Relaxed structures from a DFT study of these cases:
- a single Cu adatom on bare β-Si3N4(0001)
- a 2-atom Cu cluster on bare β-Si3N4(0001)
- a 3-atom Cu cluster on bare β-Si3N4(0001)
- a 4-atom Cu cluster on bare β-Si3N4(0001)
- a 5-atom Cu cluster on bare β-Si3N4(0001)
- a 6-atom Cu cluster on bare β-Si3N4(0001)

They can include metastable forms and reference structures, such as a clean host or a free molecule. Learned potentials proposed many of the starting structures, and made any amorphous part.

A slab (Cu3H18N60Si45, net moment 1 μB), relaxed in r2SCAN+rVV10 with the first 60 atoms held:
126
Lattice="13.1581 0 0 -6.5791 11.3953 0 0 0 25.8" pbc="T T F"
H 10.907 0.976 2
H 6.859 1.36 2
H 1.971 1.461 2
H 4.328 4.775 2
H 0.28 5.159 2
H 8.55 5.26 2
H -2.251 8.573 2
H 6.859 8.957 2
H 1.971 9.058 2
H 4.547 1.866 2.36
H -0.658 2.726 2.36
H 9.269 3.005 2.36
H -2.032 5.664 2.36
H 5.922 6.525 2.36
H 2.69 6.803 2.36
H 4.547 9.463 2.36
H -0.657 10.323 2.36
H -3.889 10.601 2.36
N 8.772 0 3.197
Si 10.487 0.212 3.197
Si 7.731 1.379 3.197
Si 1.52 2.207 3.197
N -0.204 2.392 3.197
N 4.609 2.426 3.197
N 8.752 2.779 3.197
N 2.193 3.798 3.197
Si 3.908 4.011 3.197
Si 1.152 5.177 3.197
Si 8.099 6.006 3.197
N -1.97 6.225 3.197
N 6.376 6.19 3.197
N 2.173 6.577 3.197
N -4.386 7.597 3.197
Si -2.672 7.809 3.197
Si 7.731 8.975 3.197
Si 1.52 9.804 3.197
N -0.204 9.989 3.197
N 4.609 10.023 3.197
N -4.406 10.375 3.197
N 4.386 0 4.649
N 10.985 1.02 4.649
N 1.97 1.372 4.649
N 6.782 1.406 4.649
Si 5.059 1.591 4.649
Si -1.152 2.42 4.649
Si 9.251 3.586 4.649
N -2.193 3.798 4.649
N 4.406 4.818 4.649
N 0.203 5.205 4.649
N 8.549 5.171 4.649
Si -1.52 5.39 4.649
Si 5.427 6.218 4.649
Si 2.672 7.384 4.649
N 4.386 7.597 4.649
N -2.173 8.617 4.649
N 1.97 8.969 4.649
N 6.782 9.003 4.649
Si 5.059 9.188 4.649
Si -1.152 10.017 4.649
Si -3.908 11.183 4.649
N 8.769 0.008 6.119
Si 10.498 0.205 6.107
Si 7.745 1.406 6.074
Si 1.489 2.206 6.074
N -0.229 2.373 6.111
N 4.653 2.416 6.115
N 8.738 2.823 6.113
N 2.199 3.801 6.128
Si 3.926 3.977 6.071
Si 1.168 5.204 6.073
Si 8.073 6.013 6.063
N -1.93 6.219 6.111
N 6.346 6.154 6.121
N 2.162 6.619 6.116
N 8.764 7.597 6.124
Si -2.663 7.788 6.068
Si 7.74 9.013 6.102
Si 1.495 9.813 6.07
N -0.227 9.96 6.107
N 4.623 10.015 6.095
N -4.417 10.419 6.116
N 6.813 1.339 7.544
N 2.03 1.436 7.542
N 0.24 5.14 7.548
N 8.569 5.224 7.536
N -2.254 8.642 7.524
N 2.026 9.041 7.542
N 10.923 1.034 7.562
Si 5.085 1.569 7.636
Si -1.179 2.412 7.63
Si 9.252 3.601 7.635
N -2.195 3.813 7.591
N 4.349 4.812 7.558
Si -1.497 5.387 7.635
Si 5.393 6.202 7.607
Si 2.651 7.416 7.637
N 4.379 7.583 7.602
N 6.788 8.957 7.551
Si 5.056 9.175 7.566
Si -1.163 10.005 7.629
Si -3.906 11.19 7.645
N -2.19 11.392 7.593
Si 7.95 1.47 8.798
Si 1.337 2.348 8.787
Si 3.868 3.749 8.792
Si 1.381 5.257 8.793
Si 7.987 6.188 8.775
Si -2.703 7.599 8.769
Si 1.342 9.998 8.773
N 4.519 10.005 8.943
Si 10.537 0.192 9.046
N -0.239 2.415 9.033
N 8.738 2.845 9.041
N -1.939 6.214 9.031
N 6.365 6.216 9.048
N 2.205 6.608 9.048
Si 7.747 9.121 9.01
N -0.24 9.948 9.03
N -4.433 10.43 9.041
N 4.648 2.379 9.05
N -4.362 7.62 9.237
N 8.749 0.024 9.259
N 2.199 3.792 9.261
Cu 6.118 7.726 10.218
Cu 5.778 10.03 10.303
Cu 7.577 9.192 11.398

A slab (Cu3H18N60Si45, net moment 3 μB), relaxed in PBEsol with the first 60 atoms held:
126
Lattice="13.1581 0 0 -6.5791 11.3953 0 0 0 25.8" pbc="T T F"
H 10.907 0.976 2
H 6.859 1.36 2
H 1.971 1.461 2
H 4.328 4.775 2
H 0.28 5.159 2
H 8.55 5.26 2
H -2.251 8.573 2
H 6.859 8.957 2
H 1.971 9.058 2
H 4.547 1.866 2.36
H -0.658 2.726 2.36
H 9.269 3.005 2.36
H -2.032 5.664 2.36
H 5.922 6.525 2.36
H 2.69 6.803 2.36
H 4.547 9.463 2.36
H -0.657 10.323 2.36
H -3.889 10.601 2.36
N 8.772 0 3.197
Si 10.487 0.212 3.197
Si 7.731 1.379 3.197
Si 1.52 2.207 3.197
N -0.204 2.392 3.197
N 4.609 2.426 3.197
N 8.752 2.779 3.197
N 2.193 3.798 3.197
Si 3.908 4.011 3.197
Si 1.152 5.177 3.197
Si 8.099 6.006 3.197
N -1.97 6.225 3.197
N 6.376 6.19 3.197
N 2.173 6.577 3.197
N -4.386 7.597 3.197
Si -2.672 7.809 3.197
Si 7.731 8.975 3.197
Si 1.52 9.804 3.197
N -0.204 9.989 3.197
N 4.609 10.023 3.197
N -4.406 10.375 3.197
N 4.386 0 4.649
N 10.985 1.02 4.649
N 1.97 1.372 4.649
N 6.782 1.406 4.649
Si 5.059 1.591 4.649
Si -1.152 2.42 4.649
Si 9.251 3.586 4.649
N -2.193 3.798 4.649
N 4.406 4.818 4.649
N 0.203 5.205 4.649
N 8.549 5.171 4.649
Si -1.52 5.39 4.649
Si 5.427 6.218 4.649
Si 2.672 7.384 4.649
N 4.386 7.597 4.649
N -2.173 8.617 4.649
N 1.97 8.969 4.649
N 6.782 9.003 4.649
Si 5.059 9.188 4.649
Si -1.152 10.017 4.649
Si -3.908 11.183 4.649
Si 10.505 0.185 6.083
Si 7.737 1.392 6.082
Si 1.486 2.205 6.083
N -0.239 2.35 6.123
N 4.656 2.433 6.113
N 8.723 2.816 6.113
N 2.187 3.795 6.138
Si 3.916 3.999 6.082
Si 1.157 5.199 6.106
Si 8.084 6.005 6.082
N 6.358 6.146 6.113
N -1.952 6.21 6.109
N 2.177 6.599 6.109
N -4.386 7.604 6.138
Si -2.656 7.794 6.106
Si 7.746 9.005 6.083
Si 1.498 9.798 6.106
N -0.225 9.981 6.109
N 4.663 10.014 6.123
N -4.425 10.427 6.123
N 2.199 11.392 6.138
N 4.361 0.031 7.578
N 10.905 1.005 7.57
N 6.792 1.297 7.554
N 1.997 1.449 7.57
Si 5.063 1.612 7.643
Si 9.23 3.579 7.643
N 10.95 3.762 7.577
N 4.306 4.864 7.554
N 0.214 5.175 7.562
N 8.639 5.234 7.554
Si -1.527 5.337 7.578
Si 5.444 6.204 7.643
Si 2.72 7.405 7.578
N 4.425 7.603 7.577
N -2.205 8.622 7.562
N 6.835 8.941 7.571
N 1.99 8.993 7.562
Si -1.194 10.049 7.578
Si -1.173 2.382 7.651
Si 5.103 9.189 7.651
Si -3.93 11.22 7.651
Si 7.962 1.391 8.79
Si 1.319 2.402 8.814
Si 3.803 3.805 8.79
Si 7.973 6.2 8.79
Si -5.159 9.052 8.814
Si 3.839 11.337 8.813
N 4.599 2.425 9.045
N 8.758 2.77 9.045
Si 1.141 5.306 9.042
N -2.033 6.135 9.013
N 6.38 6.2 9.045
N 2.282 6.567 9.013
Si -2.555 7.754 9.042
Si 1.414 9.731 9.042
N -0.249 10.088 9.013
N -0.271 2.401 9.078
N 4.635 9.96 9.078
N -4.365 10.43 9.078
N 2.149 3.839 9.306
N -4.329 7.614 9.306
N 2.18 11.337 9.306
Cu -0.618 6.332 10.234
Cu 1.404 7.694 10.234
Cu -0.787 8.764 10.234

A slab (Cu3H18N60Si45, net moment 3 μB), relaxed in rev-vdW-DF2 with the first 60 atoms held:
126
Lattice="13.1581 0 0 -6.5791 11.3953 0 0 0 25.8" pbc="T T F"
H 10.907 0.976 2
H 6.859 1.36 2
H 1.971 1.461 2
H 4.328 4.775 2
H 0.28 5.159 2
H 8.55 5.26 2
H -2.251 8.573 2
H 6.859 8.957 2
H 1.971 9.058 2
H 4.547 1.866 2.36
H -0.658 2.726 2.36
H 9.269 3.005 2.36
H -2.032 5.664 2.36
H 5.922 6.525 2.36
H 2.69 6.803 2.36
H 4.547 9.463 2.36
H -0.657 10.323 2.36
H -3.889 10.601 2.36
N 8.772 0 3.197
Si 10.487 0.212 3.197
Si 7.731 1.379 3.197
Si 1.52 2.207 3.197
N -0.204 2.392 3.197
N 4.609 2.426 3.197
N 8.752 2.779 3.197
N 2.193 3.798 3.197
Si 3.908 4.011 3.197
Si 1.152 5.177 3.197
Si 8.099 6.006 3.197
N -1.97 6.225 3.197
N 6.376 6.19 3.197
N 2.173 6.577 3.197
N -4.386 7.597 3.197
Si -2.672 7.809 3.197
Si 7.731 8.975 3.197
Si 1.52 9.804 3.197
N -0.204 9.989 3.197
N 4.609 10.023 3.197
N -4.406 10.375 3.197
N 4.386 0 4.649
N 10.985 1.02 4.649
N 1.97 1.372 4.649
N 6.782 1.406 4.649
Si 5.059 1.591 4.649
Si -1.152 2.42 4.649
Si 9.251 3.586 4.649
N -2.193 3.798 4.649
N 4.406 4.818 4.649
N 0.203 5.205 4.649
N 8.549 5.171 4.649
Si -1.52 5.39 4.649
Si 5.427 6.218 4.649
Si 2.672 7.384 4.649
N 4.386 7.597 4.649
N -2.173 8.617 4.649
N 1.97 8.969 4.649
N 6.782 9.003 4.649
Si 5.059 9.188 4.649
Si -1.152 10.017 4.649
Si -3.908 11.183 4.649
Si 10.506 0.184 6.089
Si 7.738 1.394 6.087
Si 1.486 2.205 6.089
N -0.24 2.351 6.129
N 4.658 2.43 6.121
N 8.724 2.82 6.12
N 2.187 3.796 6.137
Si 3.917 3.997 6.088
Si 1.156 5.2 6.112
Si 8.082 6.005 6.087
N 6.354 6.146 6.121
N -1.949 6.209 6.115
N 2.176 6.603 6.115
N -4.386 7.604 6.137
Si -2.654 7.794 6.112
Si 7.745 9.006 6.089
Si 1.497 9.797 6.112
N -0.227 9.979 6.115
N 4.663 10.012 6.129
N -4.423 10.428 6.129
N 2.198 11.392 6.137
N 4.364 0.028 7.588
N 10.906 1.003 7.581
N 6.801 1.303 7.566
N 1.994 1.449 7.581
N 10.952 3.766 7.588
N 4.306 4.854 7.566
N 0.22 5.177 7.576
N 8.63 5.239 7.566
Si -1.522 5.342 7.592
Si 2.713 7.407 7.592
N 4.421 7.602 7.588
N -2.206 8.617 7.576
N 6.836 8.944 7.581
N 1.986 8.997 7.576
Si -1.192 10.042 7.592
Si 5.072 1.609 7.654
Si -1.175 2.381 7.661
Si 9.229 3.588 7.654
Si 5.436 6.199 7.654
Si 5.104 9.188 7.661
Si -3.93 11.222 7.661
Si 7.952 1.406 8.825
Si 1.323 2.382 8.847
Si 3.821 3.806 8.825
Si 7.964 6.183 8.825
Si -5.178 9.059 8.847
Si 3.855 11.351 8.847
N -2.029 6.14 9.03
N 2.276 6.568 9.03
N -0.248 10.083 9.03
N -0.272 2.399 9.092
N 4.609 2.417 9.064
N 8.759 2.784 9.064
Si 1.144 5.3 9.064
N 6.368 6.194 9.064
Si -2.562 7.755 9.064
Si 1.417 9.736 9.064
N 4.637 9.96 9.092
N -4.366 10.431 9.092
N 2.157 3.829 9.318
N -4.342 7.613 9.318
N 2.185 11.349 9.318
Cu -0.614 6.293 10.302
Cu 1.435 7.717 10.302
Cu -0.822 8.78 10.302

A slab (Cu4H18N60Si45), relaxed in r2SCAN+rVV10 with the first 60 atoms held:
127
Lattice="13.1581 0 0 -6.5791 11.3953 0 0 0 25.8" pbc="T T F"
H 10.907 0.976 2
H 6.859 1.36 2
H 1.971 1.461 2
H 4.328 4.775 2
H 0.28 5.159 2
H 8.55 5.26 2
H -2.251 8.573 2
H 6.859 8.957 2
H 1.971 9.058 2
H 4.547 1.866 2.36
H -0.658 2.726 2.36
H 9.269 3.005 2.36
H -2.032 5.664 2.36
H 5.922 6.525 2.36
H 2.69 6.803 2.36
H 4.547 9.463 2.36
H -0.657 10.323 2.36
H -3.889 10.601 2.36
N 8.772 0 3.197
Si 10.487 0.212 3.197
Si 7.731 1.379 3.197
Si 1.52 2.207 3.197
N -0.204 2.392 3.197
N 4.609 2.426 3.197
N 8.752 2.779 3.197
N 2.193 3.798 3.197
Si 3.908 4.011 3.197
Si 1.152 5.177 3.197
Si 8.099 6.006 3.197
N -1.97 6.225 3.197
N 6.376 6.19 3.197
N 2.173 6.577 3.197
N -4.386 7.597 3.197
Si -2.672 7.809 3.197
Si 7.731 8.975 3.197
Si 1.52 9.804 3.197
N -0.204 9.989 3.197
N 4.609 10.023 3.197
N -4.406 10.375 3.197
N 4.386 0 4.649
N 10.985 1.02 4.649
N 1.97 1.372 4.649
N 6.782 1.406 4.649
Si 5.059 1.591 4.649
Si -1.152 2.42 4.649
Si 9.251 3.586 4.649
N -2.193 3.798 4.649
N 4.406 4.818 4.649
N 0.203 5.205 4.649
N 8.549 5.171 4.649
Si -1.52 5.39 4.649
Si 5.427 6.218 4.649
Si 2.672 7.384 4.649
N 4.386 7.597 4.649
N -2.173 8.617 4.649
N 1.97 8.969 4.649
N 6.782 9.003 4.649
Si 5.059 9.188 4.649
Si -1.152 10.017 4.649
Si -3.908 11.183 4.649
N 8.762 0 6.127
Si 10.492 0.198 6.073
Si 7.734 1.415 6.106
Si 1.496 2.21 6.072
N -0.226 2.363 6.105
N 4.61 2.408 6.089
N 8.758 2.807 6.11
N 2.195 3.806 6.131
Si 3.926 3.995 6.111
Si 1.169 5.205 6.076
Si 8.075 6.008 6.089
N -1.918 6.211 6.118
N 6.352 6.183 6.107
N 2.158 6.626 6.117
N -4.378 7.6 6.122
Si -2.652 7.771 6.071
Si 7.743 8.995 6.071
Si 1.492 9.81 6.069
N -0.232 9.946 6.116
N 4.649 10.025 6.109
N -4.429 10.411 6.106
N 10.887 1.062 7.535
N 2.022 1.425 7.534
N 6.781 1.409 7.539
Si 5.037 1.539 7.545
N 8.579 5.215 7.533
N 6.808 8.916 7.543
Si -1.15 2.407 7.631
Si 9.278 3.613 7.592
N -2.173 3.799 7.588
N 4.395 4.799 7.582
N 0.253 5.143 7.554
Si -1.475 5.372 7.641
Si 5.388 6.238 7.581
Si 2.654 7.418 7.642
N 4.366 7.621 7.574
N -2.221 8.584 7.56
N 1.963 9.034 7.562
Si 5.077 9.198 7.632
Si -1.19 9.976 7.6
Si -3.936 11.191 7.626
N -2.209 11.345 7.556
Si 10.413 0.011 8.772
Si 1.375 2.391 8.776
Si 1.405 5.253 8.802
Si -2.712 7.533 8.802
Si -5.187 9.002 8.778
Si 1.375 10.029 8.79
N 4.423 2.277 8.935
N -0.211 2.378 9.02
N 8.734 2.843 9.019
Si 8.009 5.974 8.979
N 6.371 6.343 8.993
N 2.192 6.628 9.048
N 4.608 10.022 9.016
N -4.381 10.368 9.023
Si 7.643 1.536 9.087
Si 3.999 3.9 9.06
N -1.919 6.168 9.056
N -0.246 10.048 9.052
N 8.763 0.064 9.246
N 2.213 3.813 9.275
N 8.79 7.559 9.265
Cu 5.927 0.316 10.01
Cu 5.799 2.668 10.24
Cu 7.796 3.968 10.213
Cu 5.636 5.093 10.211

A slab (Cu4H18N60Si45), relaxed in r2SCAN+rVV10 with the first 60 atoms held:
127
Lattice="13.1581 0 0 -6.5791 11.3953 0 0 0 25.8" pbc="T T F"
H 10.907 0.976 2
H 6.859 1.36 2
H 1.971 1.461 2
H 4.328 4.775 2
H 0.28 5.159 2
H 8.55 5.26 2
H -2.251 8.573 2
H 6.859 8.957 2
H 1.971 9.058 2
H 4.547 1.866 2.36
H -0.658 2.726 2.36
H 9.269 3.005 2.36
H -2.032 5.664 2.36
H 5.922 6.525 2.36
H 2.69 6.803 2.36
H 4.547 9.463 2.36
H -0.657 10.323 2.36
H -3.889 10.601 2.36
N 8.772 0 3.197
Si 10.487 0.212 3.197
Si 7.731 1.379 3.197
Si 1.52 2.207 3.197
N -0.204 2.392 3.197
N 4.609 2.426 3.197
N 8.752 2.779 3.197
N 2.193 3.798 3.197
Si 3.908 4.011 3.197
Si 1.152 5.177 3.197
Si 8.099 6.006 3.197
N -1.97 6.225 3.197
N 6.376 6.19 3.197
N 2.173 6.577 3.197
N -4.386 7.597 3.197
Si -2.672 7.809 3.197
Si 7.731 8.975 3.197
Si 1.52 9.804 3.197
N -0.204 9.989 3.197
N 4.609 10.023 3.197
N -4.406 10.375 3.197
N 4.386 0 4.649
N 10.985 1.02 4.649
N 1.97 1.372 4.649
N 6.782 1.406 4.649
Si 5.059 1.591 4.649
Si -1.152 2.42 4.649
Si 9.251 3.586 4.649
N -2.193 3.798 4.649
N 4.406 4.818 4.649
N 0.203 5.205 4.649
N 8.549 5.171 4.649
Si -1.52 5.39 4.649
Si 5.427 6.218 4.649
Si 2.672 7.384 4.649
N 4.386 7.597 4.649
N -2.173 8.617 4.649
N 1.97 8.969 4.649
N 6.782 9.003 4.649
Si 5.059 9.188 4.649
Si -1.152 10.017 4.649
Si -3.908 11.183 4.649
Si 10.496 0.184 6.067
Si 7.74 1.394 6.073
Si 1.49 2.207 6.077
N -0.233 2.351 6.113
N 4.649 2.425 6.109
N 8.729 2.813 6.107
N 2.185 3.796 6.128
Si 3.913 3.991 6.073
Si 1.153 5.197 6.109
Si 8.077 6.011 6.072
N -1.958 6.207 6.101
N 6.353 6.157 6.109
N 2.183 6.59 6.093
N -4.389 7.607 6.129
Si -2.654 7.791 6.103
Si 7.755 9.013 6.073
Si 1.487 9.797 6.097
N -0.23 9.978 6.112
N 4.66 10.016 6.12
N -4.416 10.428 6.12
N 2.198 11.39 6.124
N 6.799 1.314 7.541
N 4.311 4.851 7.542
N 8.604 5.234 7.538
Si 2.714 7.403 7.543
N 1.986 8.986 7.531
N 4.385 0.013 7.599
N 10.938 0.984 7.551
N 2.005 1.449 7.558
Si 5.071 1.601 7.636
Si -1.167 2.388 7.633
Si 9.231 3.599 7.628
N 10.95 3.755 7.555
N 0.213 5.188 7.565
Si -1.531 5.333 7.572
Si 5.434 6.19 7.634
N 4.427 7.608 7.586
N -2.208 8.607 7.562
N 6.836 8.97 7.563
Si 5.117 9.176 7.607
Si -1.173 10.019 7.605
Si -3.91 11.227 7.647
Si 7.951 1.434 8.774
Si 1.323 2.391 8.803
Si 3.803 3.796 8.778
Si 7.959 6.193 8.783
Si -5.156 9.065 8.803
Si 3.818 11.392 8.797
N 2.306 6.531 8.947
N -0.263 2.372 9.046
N 4.614 2.433 9.021
N 8.756 2.798 9.025
N -2.111 6.104 8.975
N 6.37 6.204 9.029
Si -2.582 7.713 9.022
N -0.204 9.98 9.023
Si 1.135 5.311 9.066
Si 1.466 9.696 9.061
N 4.599 9.969 9.061
N -4.38 10.442 9.058
N 2.173 11.383 9.247
N 2.152 3.824 9.277
N -4.359 7.618 9.275
Cu 3.348 8.819 10.03
Cu -0.643 6.246 10.191
Cu -0.904 8.72 10.243
Cu 1.366 7.557 10.268

A slab (Cu4H18N60Si45, net moment 2 μB), relaxed in r2SCAN+rVV10 with the first 60 atoms held:
127
Lattice="13.1581 0 0 -6.5791 11.3953 0 0 0 25.8" pbc="T T F"
H 10.907 0.976 2
H 6.859 1.36 2
H 1.971 1.461 2
H 4.328 4.775 2
H 0.28 5.159 2
H 8.55 5.26 2
H -2.251 8.573 2
H 6.859 8.957 2
H 1.971 9.058 2
H 4.547 1.866 2.36
H -0.658 2.726 2.36
H 9.269 3.005 2.36
H -2.032 5.664 2.36
H 5.922 6.525 2.36
H 2.69 6.803 2.36
H 4.547 9.463 2.36
H -0.657 10.323 2.36
H -3.889 10.601 2.36
N 8.772 0 3.197
Si 10.487 0.212 3.197
Si 7.731 1.379 3.197
Si 1.52 2.207 3.197
N -0.204 2.392 3.197
N 4.609 2.426 3.197
N 8.752 2.779 3.197
N 2.193 3.798 3.197
Si 3.908 4.011 3.197
Si 1.152 5.177 3.197
Si 8.099 6.006 3.197
N -1.97 6.225 3.197
N 6.376 6.19 3.197
N 2.173 6.577 3.197
N -4.386 7.597 3.197
Si -2.672 7.809 3.197
Si 7.731 8.975 3.197
Si 1.52 9.804 3.197
N -0.204 9.989 3.197
N 4.609 10.023 3.197
N -4.406 10.375 3.197
N 4.386 0 4.649
N 10.985 1.02 4.649
N 1.97 1.372 4.649
N 6.782 1.406 4.649
Si 5.059 1.591 4.649
Si -1.152 2.42 4.649
Si 9.251 3.586 4.649
N -2.193 3.798 4.649
N 4.406 4.818 4.649
N 0.203 5.205 4.649
N 8.549 5.171 4.649
Si -1.52 5.39 4.649
Si 5.427 6.218 4.649
Si 2.672 7.384 4.649
N 4.386 7.597 4.649
N -2.173 8.617 4.649
N 1.97 8.969 4.649
N 6.782 9.003 4.649
Si 5.059 9.188 4.649
Si -1.152 10.017 4.649
Si -3.908 11.183 4.649
Si 10.502 0.187 6.076
Si 7.744 1.394 6.073
Si 1.475 2.211 6.073
N -0.244 2.357 6.12
N 4.649 2.423 6.109
N 8.733 2.814 6.108
N 2.186 3.791 6.129
Si 3.914 3.99 6.072
Si 1.16 5.203 6.103
Si 8.08 6.006 6.073
N -1.949 6.207 6.111
N 6.358 6.153 6.107
N 2.183 6.597 6.101
N -4.385 7.604 6.125
Si -2.649 7.784 6.098
Si 7.751 8.998 6.067
Si 1.502 9.796 6.108
N -0.22 9.992 6.094
N 4.66 10.018 6.114
N -4.425 10.423 6.12
N 2.199 11.391 6.128
N 6.801 1.31 7.542
N 4.323 4.836 7.539
N 8.621 5.23 7.54
N -2.194 8.62 7.531
Si -1.19 10.044 7.544
N 4.357 0.03 7.586
N 10.901 1.012 7.558
N 1.971 1.436 7.563
Si 5.08 1.611 7.634
Si -1.189 2.395 7.646
Si 9.237 3.59 7.635
N 10.954 3.788 7.596
N 0.227 5.18 7.561
Si -1.514 5.366 7.603
Si 5.426 6.196 7.628
Si 2.726 7.405 7.572
N 4.432 7.606 7.557
N 1.98 8.987 7.563
N 6.838 8.983 7.553
Si 5.096 9.19 7.634
Si -3.926 11.24 7.607
Si 7.969 1.395 8.778
Si 1.306 2.4 8.803
Si 3.813 3.797 8.782
Si 7.944 6.169 8.774
Si -5.19 9.005 8.797
Si 3.847 11.346 8.803
N 4.597 2.415 9.028
N 8.746 2.778 9.02
Si 1.187 5.308 9.02
N -1.964 6.221 9.021
N 6.36 6.186 9.024
N 2.342 6.521 8.975
N 4.656 9.982 9.047
N -0.231 10.132 8.95
N -0.274 2.384 9.058
Si -2.548 7.811 9.062
Si 1.412 9.726 9.062
N -4.348 10.392 9.061
N -4.362 7.585 9.249
N 2.159 3.815 9.275
N 2.192 11.347 9.277
Cu -2.716 9.888 10.02
Cu 1.491 7.712 10.2
Cu -0.528 6.279 10.251
Cu -0.634 8.791 10.256

A slab (Cu4H18N60Si45, net moment 2 μB), relaxed in r2SCAN+rVV10 with the first 60 atoms held:
127
Lattice="13.1581 0 0 -6.5791 11.3953 0 0 0 25.8" pbc="T T F"
H 10.907 0.976 2
H 6.859 1.36 2
H 1.971 1.461 2
H 4.328 4.775 2
H 0.28 5.159 2
H 8.55 5.26 2
H -2.251 8.573 2
H 6.859 8.957 2
H 1.971 9.058 2
H 4.547 1.866 2.36
H -0.658 2.726 2.36
H 9.269 3.005 2.36
H -2.032 5.664 2.36
H 5.922 6.525 2.36
H 2.69 6.803 2.36
H 4.547 9.463 2.36
H -0.657 10.323 2.36
H -3.889 10.601 2.36
N 8.772 0 3.197
Si 10.487 0.212 3.197
Si 7.731 1.379 3.197
Si 1.52 2.207 3.197
N -0.204 2.392 3.197
N 4.609 2.426 3.197
N 8.752 2.779 3.197
N 2.193 3.798 3.197
Si 3.908 4.011 3.197
Si 1.152 5.177 3.197
Si 8.099 6.006 3.197
N -1.97 6.225 3.197
N 6.376 6.19 3.197
N 2.173 6.577 3.197
N -4.386 7.597 3.197
Si -2.672 7.809 3.197
Si 7.731 8.975 3.197
Si 1.52 9.804 3.197
N -0.204 9.989 3.197
N 4.609 10.023 3.197
N -4.406 10.375 3.197
N 4.386 0 4.649
N 10.985 1.02 4.649
N 1.97 1.372 4.649
N 6.782 1.406 4.649
Si 5.059 1.591 4.649
Si -1.152 2.42 4.649
Si 9.251 3.586 4.649
N -2.193 3.798 4.649
N 4.406 4.818 4.649
N 0.203 5.205 4.649
N 8.549 5.171 4.649
Si -1.52 5.39 4.649
Si 5.427 6.218 4.649
Si 2.672 7.384 4.649
N 4.386 7.597 4.649
N -2.173 8.617 4.649
N 1.97 8.969 4.649
N 6.782 9.003 4.649
Si 5.059 9.188 4.649
Si -1.152 10.017 4.649
Si -3.908 11.183 4.649
Si 10.497 0.195 6.075
Si 7.744 1.4 6.093
Si 1.499 2.207 6.075
N -0.225 2.349 6.11
N 4.627 2.41 6.104
N 8.758 2.802 6.104
N 2.191 3.803 6.123
Si 3.919 3.988 6.094
Si 1.17 5.208 6.075
Si 8.073 6.007 6.093
N -1.916 6.214 6.119
N 6.352 6.183 6.104
N 2.156 6.629 6.119
N -4.381 7.597 6.123
Si -2.654 7.778 6.075
Si 7.74 8.993 6.075
Si 1.483 9.805 6.075
N -0.24 9.948 6.118
N 4.657 10.027 6.11
N -4.433 10.416 6.11
N 2.19 11.391 6.123
N 10.887 1.056 7.546
N 2.05 1.439 7.547
N 6.8 1.372 7.542
N 4.366 4.821 7.542
N 8.57 5.203 7.542
N 6.8 8.901 7.547
Si 5.064 1.538 7.569
Si -1.147 2.402 7.635
Si 9.294 3.617 7.569
N -2.159 3.803 7.577
N 0.26 5.143 7.561
Si -1.471 5.383 7.642
Si 5.378 6.24 7.569
Si 2.652 7.43 7.642
N 4.365 7.624 7.577
N -2.256 8.598 7.561
N 1.994 9.049 7.561
Si 5.072 9.201 7.635
Si -1.182 9.978 7.642
Si -3.926 11.187 7.635
N -2.207 11.364 7.577
Si 10.388 0.003 8.78
Si 1.387 2.398 8.78
Si 1.418 5.257 8.801
Si -2.735 7.538 8.801
Si 7.962 8.995 8.78
Si 1.317 9.996 8.801
Si 7.724 1.511 9.008
N -0.199 2.4 9.024
N 4.594 2.363 8.99
N 8.815 2.798 8.99
Si 4.024 3.95 9.008
Si 7.987 5.935 9.007
N 6.328 6.235 8.99
N 4.601 10.024 9.024
N -4.402 10.368 9.024
N -1.938 6.171 9.053
N 2.205 6.631 9.053
N -0.267 9.989 9.053
N 8.729 0.043 9.27
N 2.252 3.814 9.271
N 8.756 7.538 9.27
Cu 5.948 2.532 10.284
Cu 7.99 3.886 10.284
Cu 5.797 4.978 10.284
Cu 6.578 3.798 12.165
